Relaxed structures from a DFT study of these cases:
- Ge in place of one Rh atom in the top plane of the stepped Rh(211) surface
- Ge in place of one Rh atom 0.7 Å below the stepped Rh(211) surface
- Ge in place of one Rh atom 2.2 Å below the stepped Rh(211) surface
- Ge in place of one Rh atom 4.5 Å below the stepped Rh(211) surface

They can include metastable forms, forms that only their symmetry keeps from distorting, and reference structures, such as a clean host or a free molecule. Many lattices were held, and may come from another functional. Learned potentials proposed many of the starting structures, and made any amorphous part.

A slab (1 Ge and 55 Rh atoms), relaxed in rev-vdW-DF2 with the first 16 atoms held:
56
Lattice="8.5123 0 0 -1.7025 8.3403 0 0 0 23.6" pbc="T T F"
Rh 4.256 1.738 5.5
Rh 5.959 3.823 5.5
Rh -0.851 5.908 5.5
Rh 0.851 7.993 5.5
Rh 6.81 1.39 6.277
Rh 0 3.475 6.277
Rh 1.702 5.56 6.277
Rh 3.405 7.645 6.277
Rh 0.851 1.042 7.054
Rh 2.554 3.128 7.054
Rh 4.256 5.213 7.054
Rh 5.959 7.298 7.054
Rh 3.405 0.695 7.831
Rh 5.107 2.78 7.831
Rh 6.81 4.865 7.831
Rh 0 6.95 7.831
Rh 5.979 0.336 8.577
Rh 7.677 2.415 8.577
Rh 0.869 4.504 8.58
Rh 2.57 6.588 8.58
Rh 1.716 2.072 9.377
Rh 3.417 4.16 9.38
Rh 5.123 6.245 9.377
Rh -1.693 8.332 9.383
Rh 4.266 1.729 10.139
Rh 5.969 3.815 10.139
Rh -0.846 5.901 10.141
Rh 0.859 7.989 10.141
Rh 6.81 1.39 10.907
Rh 0.013 3.481 10.88
Rh 1.701 5.561 10.908
Rh 3.402 7.632 10.88
Rh 0.846 1.042 11.703
Rh 2.549 3.128 11.694
Rh 4.255 5.217 11.694
Rh 5.958 7.303 11.703
Rh 5.099 2.787 12.449
Rh 3.4 0.7 12.45
Rh 6.804 4.869 12.45
Rh -0.002 6.952 12.454
Rh 5.978 0.333 13.216
Rh 7.679 2.416 13.216
Rh 0.858 4.498 13.219
Rh 2.574 6.601 13.219
Rh 1.714 2.077 14.044
Rh 5.118 6.245 14.044
Rh 3.418 4.159 14.066
Rh -1.691 8.331 14.082
Rh 4.25 1.749 14.734
Rh 5.946 3.827 14.734
Rh -0.854 5.888 14.739
Rh 0.869 8 14.739
Ge 6.779 1.416 15.443
Rh 1.667 5.59 15.448
Rh -0.027 3.501 15.466
Rh 3.374 7.667 15.466

A slab (1 Ge and 55 Rh atoms), relaxed in rev-vdW-DF2 with the first 16 atoms held:
56
Lattice="8.5123 0 0 -1.7025 8.3403 0 0 0 23.6" pbc="T T F"
Rh 4.256 1.738 5.5
Rh 5.959 3.823 5.5
Rh -0.851 5.908 5.5
Rh 0.851 7.993 5.5
Rh 6.81 1.39 6.277
Rh 0 3.475 6.277
Rh 1.702 5.56 6.277
Rh 3.405 7.645 6.277
Rh 0.851 1.042 7.054
Rh 2.554 3.128 7.054
Rh 4.256 5.213 7.054
Rh 5.959 7.298 7.054
Rh 3.405 0.695 7.831
Rh 5.107 2.78 7.831
Rh 6.81 4.865 7.831
Rh 0 6.95 7.831
Rh 5.973 0.336 8.583
Rh 7.682 2.415 8.575
Rh 0.87 4.502 8.58
Rh 2.575 6.586 8.575
Rh 1.714 2.074 9.379
Rh 3.418 4.161 9.379
Rh 5.115 6.25 9.377
Rh -1.696 8.334 9.377
Rh 5.972 3.825 10.123
Rh -0.85 5.906 10.144
Rh 0.852 7.98 10.123
Rh 4.261 1.734 10.151
Rh 6.813 1.389 10.903
Rh 0.001 3.477 10.902
Rh 1.701 5.559 10.902
Rh 3.407 7.643 10.903
Rh 0.853 1.042 11.698
Rh 2.552 3.129 11.702
Rh 4.257 5.211 11.698
Rh 5.965 7.292 11.699
Rh 6.797 4.869 12.442
Rh -0.006 6.963 12.442
Rh 3.41 0.703 12.468
Rh 5.101 2.774 12.468
Rh 5.976 0.333 13.198
Rh 7.68 2.421 13.216
Rh 0.86 4.51 13.224
Rh 2.569 6.587 13.216
Rh 1.706 2.076 14.061
Rh 3.414 4.169 14.061
Rh 5.113 6.253 14.066
Rh -1.699 8.335 14.066
Rh 5.981 3.848 14.741
Rh -0.855 5.911 14.742
Rh 0.831 7.966 14.741
Ge 4.204 1.781 14.791
Rh 6.689 1.442 15.439
Rh 3.329 7.755 15.439
Rh -0.042 3.508 15.461
Rh 1.662 5.595 15.461

A slab (1 Ge and 55 Rh atoms), relaxed in rev-vdW-DF2 with the first 16 atoms held:
56
Lattice="8.5123 0 0 -1.7025 8.3403 0 0 0 23.6" pbc="T T F"
Rh 4.256 1.738 5.5
Rh 5.959 3.823 5.5
Rh -0.851 5.908 5.5
Rh 0.851 7.993 5.5
Rh 6.81 1.39 6.277
Rh 0 3.475 6.277
Rh 1.702 5.56 6.277
Rh 3.405 7.645 6.277
Rh 0.851 1.042 7.054
Rh 2.554 3.128 7.054
Rh 4.256 5.213 7.054
Rh 5.959 7.298 7.054
Rh 3.405 0.695 7.831
Rh 5.107 2.78 7.831
Rh 6.81 4.865 7.831
Rh 0 6.95 7.831
Rh 5.979 0.331 8.58
Rh 7.678 2.417 8.572
Rh 0.868 4.504 8.58
Rh 2.572 6.589 8.572
Rh 1.713 2.073 9.378
Rh 3.419 4.162 9.378
Rh 5.121 6.251 9.38
Rh -1.696 8.328 9.38
Rh 4.27 1.727 10.141
Rh 5.969 3.818 10.138
Rh -0.84 5.898 10.139
Rh 0.857 7.984 10.138
Rh 6.823 1.394 10.905
Rh 0.009 3.475 10.9
Rh 1.705 5.551 10.9
Rh 3.403 7.631 10.905
Rh 0.846 1.039 11.692
Rh 2.555 3.126 11.697
Rh 4.259 5.218 11.692
Rh 5.947 7.307 11.736
Rh 3.399 0.701 12.448
Rh 5.1 2.784 12.448
Rh 6.805 4.87 12.444
Rh -0.005 6.954 12.444
Ge 5.957 0.349 13.214
Rh 7.685 2.423 13.216
Rh 0.871 4.502 13.223
Rh 2.568 6.581 13.216
Rh 1.722 2.067 14.064
Rh 3.426 4.155 14.064
Rh 5.127 6.218 14.078
Rh -1.662 8.329 14.078
Rh 4.26 1.734 14.733
Rh 5.969 3.813 14.738
Rh -0.839 5.898 14.728
Rh 0.863 7.984 14.738
Rh 6.78 1.392 15.408
Rh 3.397 7.674 15.408
Rh -0.025 3.487 15.452
Rh 1.686 5.583 15.452

A slab (1 Ge and 55 Rh atoms), relaxed in rev-vdW-DF2 with the first 16 atoms held:
56
Lattice="8.5123 0 0 -1.7025 8.3403 0 0 0 23.6" pbc="T T F"
Rh 4.256 1.738 5.5
Rh 5.959 3.823 5.5
Rh -0.851 5.908 5.5
Rh 0.851 7.993 5.5
Rh 6.81 1.39 6.277
Rh 0 3.475 6.277
Rh 1.702 5.56 6.277
Rh 3.405 7.645 6.277
Rh 0.851 1.042 7.054
Rh 2.554 3.128 7.054
Rh 4.256 5.213 7.054
Rh 5.959 7.298 7.054
Rh 3.405 0.695 7.831
Rh 5.107 2.78 7.831
Rh 6.81 4.865 7.831
Rh 0 6.95 7.831
Rh 5.984 0.335 8.589
Rh 7.678 2.41 8.589
Rh 0.868 4.503 8.575
Rh 2.571 6.59 8.575
Rh 1.71 2.08 9.379
Rh 3.415 4.162 9.384
Rh 5.114 6.249 9.379
Rh -1.692 8.332 9.378
Rh -0.847 5.904 10.141
Rh 0.856 7.989 10.141
Rh 4.266 1.729 10.15
Rh 5.969 3.815 10.15
Ge 6.808 1.392 10.896
Rh 0.019 3.493 10.908
Rh 1.704 5.559 10.908
Rh 3.391 7.623 10.907
Rh 0.846 1.047 11.698
Rh 2.554 3.13 11.706
Rh 4.254 5.212 11.706
Rh 5.953 7.301 11.698
Rh -0.013 6.961 12.449
Rh 3.4 0.704 12.456
Rh 5.092 2.793 12.467
Rh 6.8 4.868 12.456
Rh 5.971 0.355 13.218
Rh 7.656 2.419 13.219
Rh 0.864 4.509 13.225
Rh 2.565 6.592 13.224
Rh 1.713 2.076 14.063
Rh 3.408 4.168 14.074
Rh 5.119 6.247 14.063
Rh -1.7 8.338 14.065
Rh -0.85 5.91 14.736
Rh 0.85 7.992 14.736
Rh 4.253 1.739 14.755
Rh 5.956 3.826 14.755
Rh 6.769 1.424 15.461
Rh -0.028 3.514 15.456
Rh 1.669 5.588 15.463
Rh 3.361 7.665 15.456
